Relaxed crystal structures

YTl (Pm-3m), relaxed in r2SCAN:
{"group": "Pm-3m", "cell": {"a": 3.782}, "sites": [["Y", "1a", 0, 0, 0], ["Tl", "1b", 0.5, 0.5, 0.5]]}

LaTl (Pm-3m), relaxed in r2SCAN:
{"group": "Pm-3m", "cell": {"a": 3.977}, "sites": [["La", "1a", 0, 0, 0], ["Tl", "1b", 0.5, 0.5, 0.5]]}

Pd2Tl (P63/mmc), relaxed in r2SCAN:
{"group": "P6_3/mmc", "cell": {"a": 4.62, "c": 5.675}, "sites": [["Pd", "2a", 0, 0, 0], ["Pd", "2d", "1/3", "2/3", 0.75], ["Tl", "2c", "1/3", "2/3", 0.25]]}

Y2Tl (P63/mmc), relaxed in r2SCAN:
{"group": "P6_3/mmc", "cell": {"a": 5.39, "c": 6.756}, "sites": [["Y", "2a", 0, 0, 0], ["Y", "2d", "1/3", "2/3", 0.75], ["Tl", "2c", "1/3", "2/3", 0.25]]}

Y3Tl2 (P4/mbm), relaxed in r2SCAN:
{"group": "P4/mbm", "cell": {"a": 8.139, "c": 4.371}, "sites": [["Y", "2a", 0, 0, 0], ["Y", "4h", 0.1723, 0.6723, 0.5], ["Tl", "4g", 0.3703, 0.8703, 0]]}

Sc2Tl (P63/mmc), relaxed in r2SCAN:
{"group": "P6_3/mmc", "cell": {"a": 5.037, "c": 6.287}, "sites": [["Sc", "2a", 0, 0, 0], ["Sc", "2d", "1/3", "2/3", 0.75], ["Tl", "2c", "1/3", "2/3", 0.25]]}

YTl (Cmcm), relaxed in r2SCAN:
{"group": "Cmcm", "cell": {"a": 4.556, "b": 11.438, "c": 4.36}, "sites": [["Y", "4c", 0, 0.134, 0.25], ["Tl", "4c", 0, 0.4084, 0.25]]}

Sc3Tl (Pm-3m), relaxed in r2SCAN:
{"group": "Pm-3m", "cell": {"a": 4.52}, "sites": [["Tl", "1a", 0, 0, 0], ["Sc", "3c", 0, 0.5, 0.5]]}

LaTl (P4/mmm), relaxed in r2SCAN:
{"group": "P4/mmm", "cell": {"a": 3.7, "c": 4.536}, "sites": [["La", "1a", 0, 0, 0], ["Tl", "1d", 0.5, 0.5, 0.5]]}
